Relaxed structures: R3m BaTiO3(11-20) on Fm-3m HfO2(110)

3 cells of BaTiO3(11-20) on 4 of HfO2(110), with [0001] along [1-10]; the film is strained by +2.9% and +2.6% in the plane and −0.6% along its normal. The learned potential PET-MAD placed the film on the substrate, for up to three pairs of terminations. DFT then relaxed up to 6 Å on each side of the interface, with the rest of the substrate held and the rest of the film rigid, and the same atoms of each slab alone.

The interface (21 Ba, 44 Hf, 151 O and 21 Ti atoms), relaxed in r2SCAN+rVV10:
237
Lattice="7.1247 0 0 0 10.0759 0 0 0 53.76" pbc="T T F"
O 1.782 1.212 7.42
O 5.344 1.212 7.42
O 1.782 3.824 7.418
O 5.344 3.824 7.418
O 1.782 6.25 7.42
O 5.344 6.25 7.42
O 1.782 8.862 7.418
O 5.344 8.862 7.418
Hf 0.001 5.034 7.675
Hf 3.563 5.034 7.675
Hf 0.001 10.072 7.675
Hf 3.563 10.072 7.675
Hf 1.783 2.517 9.072
Hf 5.345 2.517 9.072
Hf 1.783 7.554 9.072
Hf 5.345 7.554 9.072
O 0.001 1.262 9.245
O 3.563 1.262 9.245
O 0.002 3.763 9.244
O 3.564 3.763 9.244
O 0.001 6.3 9.245
O 3.563 6.3 9.245
O 0.002 8.801 9.244
O 3.564 8.801 9.244
O 1.782 1.262 11.025
O 5.344 1.262 11.025
O 1.782 3.783 11.024
O 5.344 3.783 11.024
O 1.782 6.3 11.025
O 5.344 6.3 11.025
O 1.782 8.821 11.024
O 5.344 8.821 11.024
Hf 3.561 0 11.096
Hf 7.124 0 11.096
Hf 3.561 5.038 11.096
Hf 7.124 5.038 11.096
O 0 1.259 12.81
O 3.562 1.259 12.81
Hf 1.781 2.519 12.81
Hf 5.343 2.519 12.81
O 0 3.779 12.81
O 3.562 3.779 12.81
O 0 6.297 12.81
O 3.562 6.297 12.81
Hf 1.781 7.557 12.81
Hf 5.343 7.557 12.81
O 0 8.816 12.81
O 3.562 8.816 12.81
Hf 0 0 14.591
Hf 3.562 0 14.591
O 1.781 1.259 14.591
O 5.343 1.259 14.591
O 1.781 3.779 14.591
O 5.343 3.779 14.591
Hf 0 5.038 14.591
Hf 3.562 5.038 14.591
O 1.781 6.297 14.591
O 5.343 6.297 14.591
O 1.781 8.816 14.591
O 5.343 8.816 14.591
O 0 1.259 16.372
O 3.562 1.259 16.372
Hf 1.781 2.519 16.372
Hf 5.343 2.519 16.372
O 0 3.779 16.372
O 3.562 3.779 16.372
O 0 6.297 16.372
O 3.562 6.297 16.372
Hf 1.781 7.557 16.372
Hf 5.343 7.557 16.372
O 0 8.816 16.372
O 3.562 8.816 16.372
Hf 0 0 18.154
Hf 3.562 0 18.154
O 1.781 1.259 18.154
O 5.343 1.259 18.154
O 1.781 3.779 18.154
O 5.343 3.779 18.154
Hf 0 5.038 18.154
Hf 3.562 5.038 18.154
O 1.781 6.297 18.154
O 5.343 6.297 18.154
O 1.781 8.816 18.154
O 5.343 8.816 18.154
O 0 1.259 19.935
O 3.562 1.259 19.935
Hf 1.781 2.519 19.935
Hf 5.343 2.519 19.935
O 0 3.779 19.935
O 3.562 3.779 19.935
O 0 6.297 19.935
O 3.562 6.297 19.935
Hf 1.781 7.557 19.935
Hf 5.343 7.557 19.935
O 0 8.816 19.935
O 3.562 8.816 19.935
O 1.764 4.043 21.503
O 1.756 9.065 21.515
Hf 0.052 0.045 21.645
Hf 3.53 0.019 21.686
O 5.289 1.414 21.7
Hf 3.552 5.005 21.73
Hf 0.014 5.059 21.723
O 5.313 6.438 21.689
O 1.867 1.463 21.792
O 5.379 3.924 21.822
O 5.397 8.968 21.793
O 1.789 6.485 21.945
O 3.419 8.671 23.344
O 7.095 1.078 23.418
O 3.394 3.619 23.419
Hf 5.329 7.639 23.41
O 0.212 3.568 23.489
O 3.677 1.119 23.632
Hf 5.4 2.417 23.589
O 0.146 8.614 23.568
Hf 1.811 2.278 23.73
O 6.847 6.122 23.752
O 3.782 6.193 23.788
Hf 1.832 7.402 23.872
O 5.337 3.961 25.009
Hf 0.159 4.7 25.198
Hf 3.516 4.81 25.243
O 5.187 8.656 25.207
Hf 7.088 9.874 25.199
Hf 3.545 9.966 25.246
O 1.667 1.002 25.29
O 5.649 1.26 25.372
O 1.732 6.039 25.402
O 1.893 3.564 25.546
O 2.042 8.623 25.552
O 4.21 5.622 27.005
O 6.811 9.325 27.139
O 3.786 0.569 27.154
O 6.782 4.404 27.152
Ba 6.381 1.845 28.038
Ba 4.27 8.303 28.2
Ti 5.575 5.223 28.318
O 3.976 3.132 28.363
Ba 1.909 5.099 28.374
O 6.479 6.771 28.448
Ti 3.086 1.557 28.545
O 1.632 0.113 28.649
Ti 0.571 8.716 28.614
O 1.809 7.571 29.586
O 1.627 2.604 29.668
O 6.431 4.226 29.795
O 4.125 5.94 29.793
O 4.106 0.821 29.856
O 6.454 9.238 29.866
Ti 0.704 3.441 31.071
Ba 4.198 3.465 31.148
O 1.681 5.014 31.126
Ti 3.14 6.813 31.119
Ti 5.445 0.125 31.247
O 6.422 1.646 31.168
Ba 6.579 6.741 31.2
O 4.073 8.379 31.166
Ba 1.808 0.078 31.276
O 1.686 2.569 32.495
O 4.042 5.955 32.544
O 4.093 0.894 32.607
O 6.422 4.273 32.609
O 1.663 7.654 32.572
O 6.422 9.32 32.586
O 1.679 0.003 33.971
Ti 3.102 1.751 33.971
Ba 6.558 1.751 33.97
O 4.054 3.362 33.971
Ba 1.808 5.109 33.97
Ti 5.477 5.11 33.971
O 6.429 6.721 33.971
Ti 0.727 8.469 33.971
Ba 4.183 8.468 33.97
O 4.036 0.94 35.36
O 1.662 2.617 35.394
O 6.411 4.298 35.36
O 4.037 5.976 35.394
O 1.661 7.657 35.36
O 6.411 9.334 35.394
Ba 1.808 0.071 36.779
Ti 5.477 0.072 36.779
O 6.429 1.683 36.78
Ti 0.727 3.431 36.779
Ba 4.183 3.43 36.779
O 1.679 5.041 36.78
Ti 3.102 6.789 36.779
Ba 6.558 6.789 36.779
O 4.054 8.4 36.78
O 4.037 0.938 38.203
O 1.661 2.619 38.169
O 6.411 4.296 38.203
O 4.036 5.978 38.169
O 1.662 7.655 38.203
O 6.411 9.336 38.169
O 1.679 0.003 39.588
Ti 3.102 1.751 39.588
Ba 6.558 1.751 39.587
O 4.054 3.362 39.588
Ba 1.808 5.109 39.587
Ti 5.477 5.11 39.588
O 6.429 6.721 39.588
Ti 0.727 8.469 39.588
Ba 4.183 8.468 39.587
O 4.036 0.94 40.977
O 1.662 2.617 41.012
O 6.411 4.298 40.977
O 4.037 5.976 41.012
O 1.661 7.657 40.977
O 6.411 9.334 41.012
Ba 1.786 0.096 42.356
Ti 5.478 0.099 42.425
O 6.423 1.683 42.421
Ti 0.728 3.458 42.425
Ba 4.162 3.455 42.356
O 1.673 5.041 42.421
Ti 3.103 6.816 42.425
Ba 6.536 6.814 42.356
O 4.048 8.4 42.421
O 4.042 0.938 43.675
O 6.417 4.296 43.675
O 1.667 7.655 43.675
O 1.575 2.655 43.883
O 3.95 6.013 43.883
O 6.325 9.372 43.883
Ti 3.195 1.679 45.096
Ti 5.569 5.037 45.096
Ti 0.82 8.396 45.096
O 1.601 0.066 45.154
O 3.976 3.425 45.154
O 6.351 6.783 45.154
Ba 6.519 1.783 45.297
Ba 1.769 5.141 45.297
Ba 4.144 8.5 45.297
O 4.115 0.876 46.327
O 6.49 4.234 46.327
O 1.741 7.593 46.327

The strained slab of R3m BaTiO3(11-20) alone (21 Ba, 63 O and 21 Ti atoms), relaxed in r2SCAN+rVV10:
105
Lattice="7.1247 0 0 0 10.0759 0 0 0 33.6" pbc="T T F"
O 4.124 0.877 7.279
O 6.472 4.252 7.27
O 1.743 7.597 7.279
Ba 6.483 1.791 8.294
Ba 1.745 5.133 8.286
Ba 4.122 8.495 8.29
O 1.613 0.065 8.454
Ti 3.178 1.665 8.503
O 3.973 3.413 8.457
Ti 5.552 5.043 8.509
O 6.362 6.786 8.462
Ti 0.807 8.392 8.505
O 1.561 2.662 9.683
O 3.938 6.02 9.674
O 6.316 9.384 9.678
O 4.032 0.943 9.931
O 6.407 4.303 9.925
O 1.659 7.667 9.93
Ba 1.784 0.09 11.233
Ti 5.481 0.094 11.156
O 6.422 1.683 11.159
Ba 4.157 3.445 11.232
Ti 0.73 3.453 11.157
O 1.673 5.042 11.156
Ti 3.105 6.811 11.157
Ba 6.535 6.805 11.235
O 4.05 8.396 11.155
O 1.689 2.592 12.527
O 4.064 5.949 12.524
O 6.44 9.307 12.525
O 4.059 0.915 12.649
O 6.434 4.275 12.648
O 1.687 7.633 12.649
O 1.68 0.007 13.997
Ti 3.102 1.755 13.997
Ba 6.559 1.755 13.996
O 4.055 3.366 13.997
Ba 1.809 5.113 13.996
Ti 5.477 5.114 13.997
O 6.43 6.725 13.997
Ti 0.728 8.473 13.997
Ba 4.184 8.472 13.996
O 4.037 0.944 15.386
O 1.662 2.621 15.421
O 6.411 4.303 15.386
O 4.037 5.98 15.421
O 1.662 7.661 15.386
O 6.412 9.338 15.421
Ba 1.809 0.075 16.805
Ti 5.477 0.076 16.806
O 6.43 1.687 16.806
Ti 0.728 3.435 16.806
Ba 4.184 3.434 16.805
O 1.68 5.045 16.806
Ti 3.102 6.793 16.806
Ba 6.559 6.793 16.805
O 4.055 8.404 16.806
O 4.037 0.942 18.229
O 1.662 2.623 18.195
O 6.412 4.301 18.229
O 4.037 5.982 18.195
O 1.662 7.659 18.229
O 6.411 9.341 18.195
O 1.68 0.007 19.614
Ti 3.102 1.755 19.614
Ba 6.559 1.755 19.614
O 4.055 3.366 19.614
Ba 1.809 5.113 19.614
Ti 5.477 5.114 19.614
O 6.43 6.725 19.614
Ti 0.728 8.473 19.614
Ba 4.184 8.472 19.614
O 4.037 0.944 21.003
O 1.662 2.621 21.038
O 6.411 4.303 21.003
O 4.037 5.98 21.038
O 1.662 7.661 21.003
O 6.412 9.338 21.038
Ba 1.787 0.1 22.382
O 6.424 1.687 22.447
Ba 4.162 3.459 22.382
O 1.674 5.045 22.447
Ba 6.537 6.818 22.382
O 4.049 8.404 22.447
Ti 5.479 0.103 22.451
Ti 0.729 3.462 22.451
Ti 3.104 6.82 22.451
O 4.042 0.942 23.701
O 6.417 4.301 23.701
O 1.667 7.659 23.701
O 1.576 2.659 23.909
O 3.951 6.017 23.909
O 6.326 9.376 23.909
Ti 3.195 1.683 25.122
Ti 5.57 5.041 25.122
Ti 0.821 8.4 25.122
O 1.602 0.07 25.18
O 3.977 3.429 25.18
O 6.351 6.787 25.18
Ba 6.52 1.787 25.323
Ba 1.77 5.145 25.323
Ba 4.145 8.504 25.323
O 4.116 0.88 26.353
O 6.491 4.238 26.353
O 1.741 7.597 26.353
